Relaxed surfaces of PbHfO3 (Pnma)

Miller indices refer to the conventional cell with roughly a = 5.8 Å, b = 8.2 Å, c = 5.8 Å. A slab's termination, or an adsorbate's site, needn't be the most stable one. Unless it was free, the lattice is the bulk crystal's, which may come from another functional.

A (101) slab (12 Hf, 36 O and 12 Pb atoms), relaxed in r2SCAN with the first 20 atoms held:
60
Lattice="8.2078 0 0 0 8.2289 0 0 0 25.6458" pbc="T T F"
Pb 6.156 6.186 11.614
Pb 2.052 1.995 11.691
Pb 6.156 2.132 11.676
O 4.394 4.353 11.684
O 7.918 4.353 11.684
O 0.29 8.003 11.682
O 3.814 8.003 11.682
Pb 2.052 6.17 11.752
O 2.052 3.877 13.45
O 4.394 2.064 13.508
O 7.918 2.064 13.508
O 6.156 7.946 13.496
Hf 0 0.008 13.74
Hf 4.104 0.008 13.74
Hf 0 4.122 13.74
Hf 4.104 4.122 13.74
O 2.052 0.299 13.985
O 6.156 4.367 14.031
O 0.29 6.18 13.973
O 3.814 6.18 13.973
Pb 6.156 1.984 7.312
Pb 6.156 6.642 7.541
O 0.551 3.929 7.647
O 3.553 3.929 7.647
O 4.722 0.294 7.694
O 7.59 0.294 7.694
Pb 2.052 2.178 7.681
Pb 2.052 5.7 7.66
O 6.156 3.584 9.279
O 4.548 6.165 9.306
O 7.763 6.165 9.306
O 2.052 7.84 9.367
Hf 0.011 0.002 9.628
Hf 4.093 0.002 9.628
Hf 4.156 4.113 9.592
Hf 8.156 4.113 9.592
O 0.437 2.066 9.786
O 3.667 2.066 9.786
O 2.052 4.621 9.824
O 6.156 0.224 10.139
Pb 6.156 2.237 15.624
O 4.269 0.355 15.827
O 8.043 0.355 15.827
Pb 2.052 1.888 15.822
O 0.149 3.768 15.819
O 3.955 3.768 15.819
Pb 6.156 6.141 16.196
Pb 2.052 6.186 16.177
O 4.124 6.176 17.647
O 8.188 6.176 17.647
O 6.156 4.172 17.651
O 2.052 8.184 17.657
Hf 4.163 0.102 17.761
Hf 8.149 0.102 17.761
Hf 0.043 4.016 17.753
Hf 4.061 4.016 17.753
O 2.052 4.253 17.972
O 6.156 8.131 18.028
O 0.02 2.063 18.219
O 4.083 2.063 18.219

A (010) slab (8 Hf, 24 O and 8 Pb atoms), relaxed in r2SCAN with the first 20 atoms held:
40
Lattice="5.8205 0 0 0 5.817 0 0 0 29.6534" pbc="T T F"
O 0.379 0.033 11.604
O 2.532 2.941 11.604
Pb 5.777 2.854 11.604
Pb 2.954 5.763 11.604
O 4.2 1.291 13.366
O 4.53 4.199 13.366
Hf 0 0 13.656
Hf 2.91 2.908 13.656
O 1.29 1.618 13.946
O 1.62 4.526 13.946
Pb 2.867 0.054 15.708
O 3.289 2.876 15.708
Pb 0.043 2.962 15.708
O 5.442 5.784 15.708
O 1.29 1.618 17.47
O 1.62 4.526 17.47
Hf 0 0 17.76
Hf 2.91 2.908 17.76
O 4.2 1.291 18.049
O 4.53 4.199 18.049
Pb 3.115 0.387 7.517
Pb 5.615 3.295 7.517
O 3.433 2.695 7.576
O 5.298 5.603 7.576
O 1.158 1.767 9.276
O 1.752 4.676 9.276
Hf 0.047 0.061 9.534
Hf 2.864 2.97 9.534
O 4.041 1.129 9.761
O 4.69 4.038 9.761
O 2.589 2.884 19.835
O 0.321 5.793 19.835
Pb 3.065 0.038 19.976
Pb 5.666 2.946 19.976
O 4.354 1.428 21.625
O 4.377 4.336 21.625
Hf 2.809 2.906 21.764
Hf 0.102 5.814 21.764
O 1.467 1.432 22.106
O 1.443 4.34 22.106

A (120) slab (16 Hf, 48 O and 16 Pb atoms), relaxed in r2SCAN with the first 24 atoms held:
80
Lattice="5.8205 0 0 0 14.2378 0 0 0 28.1287" pbc="T T F"
O 4.2 1.243 12.057
O 1.29 8.629 12.245
O 4.2 8.028 12.53
O 1.29 1.176 12.719
Hf 2.91 2.398 13.226
Pb 2.954 5.913 13.195
O 0.379 5.984 13.245
Hf 2.91 9.517 13.226
O 5.442 13.05 13.207
Pb 2.867 13.121 13.257
O 4.53 3.62 13.733
O 1.62 11.006 13.922
O 4.53 10.404 14.207
O 1.62 3.553 14.395
O 3.289 1.188 14.884
Pb 0.043 1.259 14.934
Hf 0 4.775 14.903
Pb 5.777 8.29 14.872
O 2.532 8.361 14.922
Hf 0 11.893 14.903
O 4.2 5.996 15.41
O 1.29 13.382 15.599
O 4.2 12.781 15.883
O 1.29 5.93 16.072
O 0.16 1.221 7.102
O 5.816 8.253 7.112
Pb 5.307 6.178 7.281
Pb 0.282 13.364 7.649
O 2.324 13.319 8.433
Hf 0.123 2.556 8.5
O 3.514 6.319 8.493
Hf 5.67 9.609 8.5
O 4.088 10.708 8.575
O 1.454 3.968 8.673
O 4.27 3.411 9.026
O 1.307 10.681 9.264
Pb 2.951 0.877 9.844
Hf 2.941 4.771 9.801
Pb 2.875 8.119 9.833
Hf 2.93 11.875 9.772
O 0.458 1.33 9.985
O 5.335 8.417 10.002
O 4.554 13.18 10.266
O 1.653 6.26 10.623
O 4.511 5.629 11.01
O 1.713 13.136 11.087
O 2.574 3.651 11.563
Hf 0.008 7.094 11.565
O 3.303 10.756 11.554
Hf 0.002 14.236 11.556
Pb 5.758 3.627 11.653
Pb 0.017 10.72 11.698
Pb 2.927 10.69 16.431
Pb 2.848 3.545 16.476
Hf 2.918 0.078 16.563
O 5.484 3.522 16.566
Hf 2.912 7.175 16.573
O 0.392 10.654 16.575
O 4.623 8.275 17.042
O 1.6 1.544 17.119
O 4.564 0.912 17.506
O 1.644 8.23 17.863
O 3.368 5.842 18.143
O 2.425 12.994 18.127
Hf 0.031 2.401 18.328
Pb 0.041 6.296 18.284
Pb 5.785 13.291 18.296
Hf 0.019 9.535 18.356
O 4.217 10.729 18.865
O 1.36 3.761 19.103
O 4.364 3.205 19.456
O 0.604 0.854 19.635
Hf 3.033 4.617 19.629
O 1.178 10.702 19.554
Hf 2.76 11.802 19.628
O 5.235 8.092 19.696
Pb 3.192 8.046 20.48
Pb 2.396 0.994 20.848
O 3.071 5.951 21.027
O 2.906 13.158 21.016

A (111) slab (12 Hf, 36 O and 12 Pb atoms), relaxed in r2SCAN with the first 24 atoms held:
60
Lattice="8.2289 0 0 4.117 9.1814 0 0 0 25.9799" pbc="T T F"
O 8.517 3.769 10.898
Pb 6.239 8.247 11.123
Pb 10.292 8.219 11.178
O 3.867 3.529 11.377
O 6.17 5.339 11.699
O 4.343 0.644 11.906
Hf 4.112 5.494 12.036
Hf 8.226 5.494 12.036
O 7.993 1.162 12.167
O 10.283 5.649 12.374
O 4.357 7.458 12.696
Pb 1.985 2.741 12.949
Pb 6.16 2.768 12.894
O 7.935 7.219 13.174
O 7.993 4.312 13.746
O 2.053 0.344 13.797
Hf 4.112 9.162 13.875
Hf 8.226 9.162 13.875
O 4.343 4.831 14.004
O 10.283 8.799 13.953
O 4.4 1.925 14.576
Pb 10.351 6.403 14.802
Pb 6.175 6.375 14.856
O 7.979 1.685 15.055
Pb 2.497 1.278 7.41
O 10.204 7.316 8.019
O 7.946 5.289 8.099
O 5.947 7.305 8.119
O 9.002 2.352 8.382
O 3.666 2.803 8.46
Hf 8.189 7.229 8.459
Hf 3.979 7.408 8.556
O 3.78 0.062 8.988
Pb 9.946 4.372 8.977
Pb 6.074 4.472 9.179
O 12.206 9.025 9.57
O 6.178 2.159 10.104
O 3.934 6.218 10.056
Hf 4.072 1.839 10.206
Hf 8.261 1.813 10.201
O 8.39 6.799 10.371
O 2.044 1.506 10.724
O 2.064 3.576 15.646
O 4.175 7.905 15.596
Hf 8.253 3.61 15.708
Hf 4.087 3.584 15.752
O 8.155 8.452 15.85
O 6.21 4.079 15.909
O 8.386 5.641 16.334
Pb 6.301 0.994 16.782
O 4.097 5.376 17.039
Hf 8.252 7.265 17.33
O 4.608 2.58 17.452
Hf 4.136 7.384 17.473
O 7.956 2.864 17.626
O 6.259 7.158 17.842
O 10.238 7.462 17.762
Pb 5.881 4.293 18.202
O 0.051 0.055 18.274
Pb 1.397 1.681 18.329

A (031) slab (20 Hf, 60 O and 20 Pb atoms), relaxed in r2SCAN with the first 42 atoms held:
100
Lattice="5.817 0 0 0 19.2944 0 0 0 29.0022" pbc="T T F"
Hf 2.908 9.617 12.025
Hf 0 19.264 12.025
O 1.291 8.326 12.312
O 1.618 17.973 12.312
O 2.941 3.819 12.483
O 4.199 8.028 12.452
O 5.784 13.466 12.483
O 4.526 17.675 12.452
Pb 5.763 3.437 12.662
Pb 2.962 13.085 12.662
Hf 0 6.983 13.263
Hf 2.908 16.63 13.263
Pb 2.854 0.882 13.864
Pb 0.054 10.529 13.864
O 0.033 0.5 14.043
O 2.876 10.147 14.043
O 1.618 5.939 14.074
O 1.291 15.586 14.074
O 4.526 5.64 14.214
O 4.199 15.287 14.214
Hf 2.908 4.349 14.501
Hf 0 13.997 14.501
O 1.291 3.059 14.788
O 1.618 12.706 14.788
O 4.199 2.76 14.928
O 4.526 12.407 14.928
O 5.784 8.199 14.959
O 2.941 17.846 14.959
Pb 2.962 7.817 15.139
Pb 5.763 17.464 15.139
Hf 0 1.716 15.739
Hf 2.908 11.363 15.739
Pb 0.054 5.262 16.34
Pb 2.854 14.909 16.34
O 2.876 4.88 16.519
O 0.033 14.527 16.519
O 1.618 0.671 16.55
O 1.291 10.318 16.55
O 4.526 0.373 16.69
O 4.199 10.02 16.69
Hf 0 8.729 16.977
Hf 2.908 18.376 16.977
O 0.421 18.599 7.188
Pb 0.483 1.255 8.233
Hf 0.006 17.313 8.549
O 4.275 16.1 8.764
O 4.825 6.522 9.114
Pb 2.494 11.26 9.073
O 1.504 16.266 9.139
O 2.482 1.296 9.197
O 0.233 10.958 9.154
O 1.74 4.118 9.714
Hf 2.914 14.889 9.661
Hf 5.764 4.957 9.816
O 1.434 13.478 9.775
O 3.134 9.015 10.046
O 4.188 13.326 10.004
O 5.735 18.717 9.963
O 4.605 3.448 10.085
Pb 5.564 8.887 10.056
Pb 3.018 18.657 10.257
Hf 5.778 12.303 10.649
Hf 2.813 2.708 10.72
Pb 3.068 6.683 10.667
O 1.782 11.255 11.438
O 0.002 5.672 11.622
O 2.847 15.434 11.551
Pb 0.12 15.719 11.581
O 4.054 1.067 11.65
O 1.252 1.569 11.689
O 4.637 10.849 11.698
O 1.729 7.497 17.304
O 4.161 16.777 17.313
Pb 3.029 2.627 17.421
O 2.91 12.674 17.38
O 1.145 17.279 17.352
O 5.755 2.913 17.451
O 4.691 7.091 17.564
Pb 0.16 11.664 18.335
Hf 5.721 15.638 18.282
Hf 2.87 6.043 18.354
Pb 0.11 18.984 18.745
Pb 2.655 9.459 18.946
O 1.697 14.898 18.918
O 1.279 5.02 18.998
O 0.225 9.331 18.956
O 2.826 18.924 19.04
O 4.342 4.868 19.227
Hf 2.856 13.389 19.186
Hf 0.006 3.457 19.341
O 4.648 14.228 19.288
O 3.141 7.388 19.848
O 5.391 17.05 19.805
O 4.412 2.081 19.864
Pb 5.402 7.086 19.929
O 1.916 11.824 19.888
O 1.366 2.246 20.238
Hf 2.914 1.033 20.453
Pb 3.391 17.091 20.769
O 3.329 19.041 21.815

A (130) slab (20 Hf, 60 O and 20 Pb atoms), relaxed in r2SCAN with the first 34 atoms held:
100
Lattice="5.8205 0 0 0 19.2847 0 0 0 27.4248" pbc="T T F"
O 1.29 3.111 11.568
Hf 2.91 4.402 11.856
Hf 0 14.045 11.856
O 4.53 5.693 12.143
O 1.29 15.632 12.282
Pb 2.867 0.946 12.498
O 5.442 0.867 12.461
Pb 5.777 10.491 12.452
O 2.532 10.569 12.488
O 4.2 15.089 12.667
O 1.62 5.743 12.806
Hf 0 7.034 13.093
Hf 2.91 16.677 13.093
O 4.2 8.325 13.381
O 1.62 18.264 13.52
O 3.289 3.499 13.698
Pb 0.043 3.578 13.735
Pb 2.954 13.122 13.689
O 0.379 13.201 13.726
O 4.53 17.721 13.905
O 1.29 8.375 14.044
Hf 0 0.024 14.331
Hf 2.91 9.666 14.331
O 4.53 10.957 14.619
O 1.29 1.611 14.758
O 5.442 6.131 14.936
Pb 5.777 15.754 14.927
Pb 2.867 6.21 14.973
O 2.532 15.833 14.964
O 4.2 1.068 15.143
O 1.62 11.007 15.282
Hf 2.91 2.656 15.569
Hf 0 12.298 15.569
O 4.2 13.589 15.856
O 5.752 14.553 7.132
O 2.871 4.852 7.239
Pb 0.139 0.697 7.516
O 2.288 0.43 7.81
Pb 5.501 12.697 8.238
O 1.285 7.653 8.3
O 4.037 17.076 8.338
Pb 2.833 2.867 8.389
Hf 2.764 6.372 8.381
Hf 5.637 16.02 8.379
O 0.547 2.585 8.764
O 4.398 7.321 8.97
O 3.389 12.706 8.955
O 1.282 17.194 8.958
Hf 2.896 18.493 9.298
Hf 0.073 8.728 9.481
O 4.688 0.36 9.586
O 1.42 10.196 9.885
O 5.389 14.805 9.935
O 2.424 5.343 10.039
Pb 2.842 14.811 10.05
Pb 5.684 5.117 10.076
O 4.328 9.933 10.173
O 1.6 0.403 10.513
Hf 2.926 11.473 10.501
Hf 0.021 1.77 10.606
O 4.278 3.163 10.863
O 1.645 13.015 11.106
O 0.339 7.856 11.205
Pb 2.999 8.205 11.239
O 3.292 17.586 11.232
Pb 0.049 17.793 11.327
O 4.505 12.451 11.571
O 1.595 4.249 15.853
Pb 2.959 18.192 16.098
Pb 0.089 8.496 16.186
O 3.249 8.845 16.22
O 0.382 18.399 16.193
O 4.555 3.685 16.318
O 1.368 13.537 16.562
Hf 2.931 14.931 16.819
Hf 0.016 5.228 16.924
O 4.51 16.297 16.911
O 1.418 6.768 17.252
Pb 2.774 11.583 17.348
Pb 5.752 1.889 17.375
O 5.334 11.357 17.386
O 2.479 1.896 17.49
O 4.33 6.504 17.54
O 1.778 16.34 17.839
Hf 2.983 7.972 17.944
Hf 5.806 17.492 18.127
O 0.479 3.994 18.47
O 1.488 9.379 18.455
O 4.193 18.791 18.466
O 3.457 14.116 18.661
Hf 2.727 0.68 19.046
Hf 5.675 10.328 19.043
Pb 5.744 13.833 19.035
O 4.196 9.048 19.125
O 1.127 18.909 19.086
Pb 2.591 4.003 19.187
O 5.198 16.27 19.615
Pb 3.049 16.003 19.909
O 5.781 11.848 20.186
O 2.842 2.147 20.293

A (130) slab (20 Hf, 60 O and 20 Pb atoms), relaxed in r2SCAN with the first 40 atoms held:
100
Lattice="5.8205 0 0 0 19.2847 0 0 0 28.4472" pbc="T T F"
Hf 2.91 4.402 11.856
Hf 0 14.045 11.856
O 4.53 5.693 12.143
O 1.29 15.632 12.282
Pb 2.867 0.946 12.498
O 5.442 0.867 12.461
Pb 5.777 10.491 12.452
O 2.532 10.569 12.488
O 4.2 15.089 12.667
O 1.62 5.743 12.806
Hf 0 7.034 13.093
Hf 2.91 16.677 13.093
O 4.2 8.325 13.381
O 1.62 18.264 13.52
O 3.289 3.499 13.698
Pb 0.043 3.578 13.735
Pb 2.954 13.122 13.689
O 0.379 13.201 13.726
O 4.53 17.721 13.905
O 1.29 8.375 14.044
Hf 0 0.024 14.331
Hf 2.91 9.666 14.331
O 4.53 10.957 14.619
O 1.29 1.611 14.758
O 5.442 6.131 14.936
Pb 5.777 15.754 14.927
Pb 2.867 6.21 14.973
O 2.532 15.833 14.964
O 4.2 1.068 15.143
O 1.62 11.007 15.282
Hf 2.91 2.656 15.569
Hf 0 12.298 15.569
O 4.2 13.589 15.856
O 1.62 4.243 15.996
Pb 0.043 8.842 16.211
O 3.289 8.763 16.174
Pb 2.954 18.386 16.165
O 0.379 18.465 16.202
O 4.53 3.7 16.381
O 1.29 13.639 16.52
O 5.746 14.654 7.122
Pb 0.302 0.414 7.666
O 2.557 0.616 7.925
Pb 5.534 12.772 8.239
O 0.143 7.401 8.44
Hf 5.637 16.087 8.393
O 3.968 17.026 8.372
Pb 2.859 2.737 8.559
O 1.179 17.51 8.714
O 0.605 2.499 8.774
O 3.44 12.729 9.001
Hf 2.956 18.497 9.374
Pb 0.23 5.471 9.539
O 4.746 0.3 9.648
Hf 0.14 8.948 9.578
O 1.554 10.276 9.612
O 5.449 14.827 9.925
Pb 2.844 14.704 10.024
O 4.333 9.917 10.081
O 2.381 5.486 10.154
O 1.59 0.428 10.511
Hf 2.963 11.409 10.545
Hf 5.815 1.868 10.631
O 4.016 2.925 10.789
O 1.645 12.988 11.09
Pb 2.962 7.572 11.203
O 0.465 7.939 11.247
O 3.276 17.619 11.245
Pb 0.062 17.889 11.354
O 1.239 3.145 11.607
O 4.533 12.441 11.566
Hf 2.919 14.948 16.792
Hf 5.813 5.358 16.905
O 4.606 16.154 17.067
O 2.431 1.642 17.337
O 1.349 6.857 17.25
Pb 2.752 11.392 17.411
O 5.472 11.39 17.416
Pb 5.773 2.099 17.481
O 4.197 6.391 17.632
Hf 2.985 7.988 17.941
O 1.648 16.233 17.891
Hf 0.019 17.618 18.137
O 1.497 9.405 18.404
O 0.507 4.132 18.524
O 4.218 18.878 18.465
O 3.399 13.889 18.568
Pb 0.044 14.422 18.707
O 4.391 9.121 18.861
Hf 2.753 0.776 19.045
Hf 5.763 10.578 19.163
O 1.191 18.931 19.154
Pb 2.466 4.412 19.442
O 1.509 11.876 19.729
O 5.211 16.413 19.701
O 2.88 2.403 20.101
O 4.596 11.735 20.35
Hf 3.069 12.935 20.259
Pb 3.133 16.507 20.451
O 2.936 14.539 21.334

A (021) slab (16 Hf, 48 O and 16 Pb atoms), relaxed in r2SCAN with the first 38 atoms held:
80
Lattice="5.817 0 0 0 14.2437 0 0 0 29.6569" pbc="T T F"
O 4.199 8.316 11.806
O 2.941 10.965 12.095
Pb 0.054 3.569 12.288
Hf 0 7.095 12.313
Pb 5.763 10.62 12.338
Hf 0 14.216 12.313
O 2.876 3.224 12.531
O 1.618 5.873 12.82
O 4.526 5.604 13.01
O 1.618 13.329 13.293
O 4.526 13.059 13.483
O 5.784 1.465 13.772
Pb 2.962 1.12 14.015
Hf 2.908 4.716 13.99
Pb 2.854 8.312 13.965
Hf 2.908 11.838 13.99
O 0.033 7.968 14.208
O 1.291 10.617 14.497
O 4.199 10.347 14.687
O 1.291 3.829 14.97
O 4.199 3.559 15.16
O 2.941 6.208 15.449
Pb 0.054 13.056 15.642
Hf 0 2.338 15.667
Pb 5.763 5.863 15.692
Hf 0 9.459 15.667
O 2.876 12.711 15.885
O 1.618 1.116 16.174
O 4.526 0.847 16.364
O 1.618 8.572 16.647
O 4.526 8.302 16.837
O 5.784 10.951 17.126
Pb 2.854 3.555 17.319
Hf 2.908 7.081 17.344
Hf 2.908 14.203 17.344
Pb 2.962 10.606 17.369
O 0.033 3.211 17.562
O 1.291 5.86 17.851
Pb 0.366 0.202 6.344
O 5.799 1.889 7.506
O 5.68 12.874 7.659
O 0.106 5.171 7.774
Pb 0.226 7.222 8.524
Hf 0.122 3.47 8.661
Hf 5.815 11.635 9.171
O 2.511 7.745 9.309
O 1.641 10.677 9.495
O 1.82 3.431 9.63
O 4.385 10.45 9.685
O 4.613 3.257 10.119
Pb 2.68 5.803 10.545
O 0.328 6.199 10.483
Hf 2.844 9.282 10.517
Pb 2.768 12.773 10.732
Hf 2.952 2.244 10.839
O 0.173 12.734 10.805
O 1.337 1.102 11.249
O 4.11 0.69 11.415
O 1.314 8.68 11.79
O 4.223 5.495 17.867
O 1.202 13.485 18.242
O 4.246 13.074 18.407
Hf 0.043 11.932 18.818
O 3.082 1.442 18.852
Pb 5.676 1.403 18.924
Hf 5.753 4.893 19.14
Pb 5.588 8.373 19.112
O 3.236 7.976 19.174
O 1.704 10.918 19.538
O 1.476 3.725 19.972
O 4.728 10.745 20.026
O 4.549 3.498 20.162
O 5.42 6.43 20.348
Hf 2.906 2.54 20.486
Hf 3.03 10.705 20.996
Pb 3.135 6.954 21.133
O 3.014 9.005 21.883
O 2.772 1.302 21.998
O 2.891 12.287 22.151
Pb 3.274 13.973 23.313

A (120) slab (16 Hf, 48 O and 16 Pb atoms), relaxed in r2SCAN with the first 36 atoms held:
80
Lattice="5.8205 0 0 0 14.2378 0 0 0 29.0755" pbc="T T F"
Hf 2.91 2.398 12.023
Pb 2.954 5.913 11.992
O 0.379 5.984 12.042
Hf 2.91 9.517 12.023
O 5.442 13.05 12.004
Pb 2.867 13.121 12.054
O 4.53 3.62 12.53
O 1.62 11.006 12.719
O 4.53 10.404 13.003
O 1.62 3.553 13.192
O 3.289 1.188 13.681
Pb 0.043 1.259 13.731
Hf 0 4.775 13.699
Pb 5.777 8.29 13.668
O 2.532 8.361 13.718
Hf 0 11.893 13.699
O 4.2 5.996 14.207
O 1.29 13.382 14.395
O 4.2 12.781 14.68
O 1.29 5.93 14.869
Pb 2.954 10.666 15.345
Hf 2.91 0.032 15.376
Pb 2.867 3.636 15.407
O 5.442 3.565 15.357
Hf 2.91 7.151 15.376
O 0.379 10.737 15.395
O 4.53 8.373 15.883
O 1.62 1.521 16.072
O 4.53 0.92 16.357
O 1.62 8.306 16.545
O 3.289 5.941 17.034
Pb 5.777 13.043 17.022
Hf 0 2.409 17.053
Pb 0.043 6.012 17.084
Hf 0 9.528 17.053
O 2.532 13.114 17.072
O 2.709 3.58 7.519
O 2.961 10.615 7.541
Pb 3.447 8.537 7.75
Pb 2.575 1.488 8.062
O 0.558 1.444 8.888
Hf 2.791 4.917 8.916
O 5.244 8.677 8.943
Hf 3.066 11.98 8.921
O 4.632 13.094 9.029
O 1.453 6.301 9.164
O 4.455 5.776 9.486
O 1.601 13.049 9.693
Hf 5.794 0 10.246
Pb 5.779 3.237 10.32
Hf 5.786 7.148 10.289
Pb 0.042 10.484 10.312
O 2.482 3.691 10.414
O 3.381 10.807 10.441
O 4.198 1.299 10.77
O 1.268 8.632 11.077
O 1.22 1.253 11.534
O 4.226 8.016 11.455
O 4.13 10.672 17.541
O 1.316 3.909 17.621
O 4.179 3.293 17.999
O 1.287 10.627 18.305
O 0.471 1.119 18.634
O 5.392 8.235 18.662
Pb 2.953 1.442 18.764
Hf 2.876 4.778 18.787
Pb 2.869 8.688 18.756
Hf 2.884 11.926 18.83
O 4.512 13.115 19.382
O 1.545 6.149 19.59
O 4.363 5.624 19.911
O 1.722 13.07 20.047
O 2.334 3.249 20.133
Hf 5.701 7.009 20.16
O 3.469 10.482 20.187
Hf 0.155 14.183 20.154
Pb 5.485 10.438 21.013
Pb 0.537 3.389 21.326
O 0.051 1.311 21.534
O 5.619 8.346 21.557

A (112) slab (20 Hf, 60 O and 20 Pb atoms), relaxed in r2SCAN with the first 39 atoms held:
100
Lattice="10.0601 0 0 -3.3331 11.1344 0 0 0 27.2544" pbc="T T F"
Hf 8.378 2.541 11.533
Hf 6.712 8.108 11.533
O -0.983 4.484 11.855
Pb 5.054 1.59 12.167
Pb 3.325 7.082 12.213
O 2.664 9.538 12.17
O 4.52 4.371 12.312
O -2.838 9.996 12.276
O 0.011 1.75 12.462
O -1.693 7.272 12.49
Hf 1.667 0.518 12.773
Hf 0 6.085 12.773
O 1.693 4.899 13.057
O -0.011 10.42 13.085
O 5.54 7.8 13.235
O 2.838 2.175 13.271
Pb 6.735 5.089 13.334
O 7.396 2.633 13.377
Pb 5.006 10.581 13.38
O 0.983 7.687 13.692
Hf 3.348 4.062 14.014
Hf 1.682 9.63 14.014
O 5.714 0.438 14.336
Pb -1.643 8.678 14.648
Pb -0.039 3.036 14.694
O -0.699 5.492 14.651
O 1.157 0.325 14.793
O 3.858 5.95 14.757
O 3.375 8.839 14.943
O 5.003 3.226 14.971
Hf 6.697 2.04 15.254
Hf 5.03 7.607 15.254
O 8.39 0.853 15.538
O 6.685 6.375 15.566
O 2.176 3.754 15.716
Pb 3.372 1.043 15.815
O 6.202 9.264 15.752
Pb 1.643 6.535 15.861
O 0.699 9.722 15.858
O 7.055 8.105 7.112
O 8.651 2.757 7.154
Pb 5.183 7.322 7.809
O 1.825 1.822 7.949
Pb 6.816 1.995 8.005
O 0.121 7.312 7.996
Hf 0.271 2.986 8.099
Hf -1.371 8.542 8.08
O -0.591 10.318 8.35
O 5.856 5.338 8.525
O 0.976 4.72 8.637
O 4.234 11.095 8.636
Hf 3.21 0.991 9.157
Hf 1.584 6.605 9.194
O 2.424 8.448 9.447
Pb 7.975 5.417 9.606
Pb 6.302 10.999 9.658
O -0.449 2.405 9.827
O 4.001 2.818 9.789
O 3.321 5.712 9.938
O -2.101 8.227 9.868
O 4.919 0.084 10.024
Hf 4.953 4.567 10.205
Hf 3.317 10.09 10.165
O 6.845 3.328 10.326
O 5.13 8.959 10.45
O 2.199 0.78 10.795
O 0.749 6.678 10.944
Pb 0.202 9.246 10.945
Pb 1.7 3.525 11.034
O 6.279 6.098 11.054
O 7.783 0.55 11.258
O 7.607 3.677 16.331
Hf 10.032 0.048 16.414
Hf -1.684 5.636 16.414
O -1.069 7.619 16.75
O 0.382 2.056 16.903
O 5.8 1.425 17.048
O 4.361 7.302 17.231
O 0.052 4.958 17.522
O -1.577 10.513 17.516
Hf 1.653 3.577 17.79
Pb 5.648 4.407 17.766
Hf 0.093 9.218 17.797
O 1.557 7.764 18.128
O 3.089 2.087 18.182
Pb 3.865 9.924 18.162
Pb 7.066 8.111 18.309
O 9.242 0.054 18.417
Pb 8.657 2.432 18.438
O 7.554 5.809 18.408
Hf 4.843 1.415 18.71
O 2.809 5.004 18.682
Hf 3.219 6.965 18.746
O 1.204 10.567 18.876
O -0.977 8.282 19.315
O 0.668 2.75 19.396
Pb 1.27 0.562 19.518
O 5.844 2.863 19.495
Pb -0.475 6.096 19.534
O 4.015 8.379 19.808
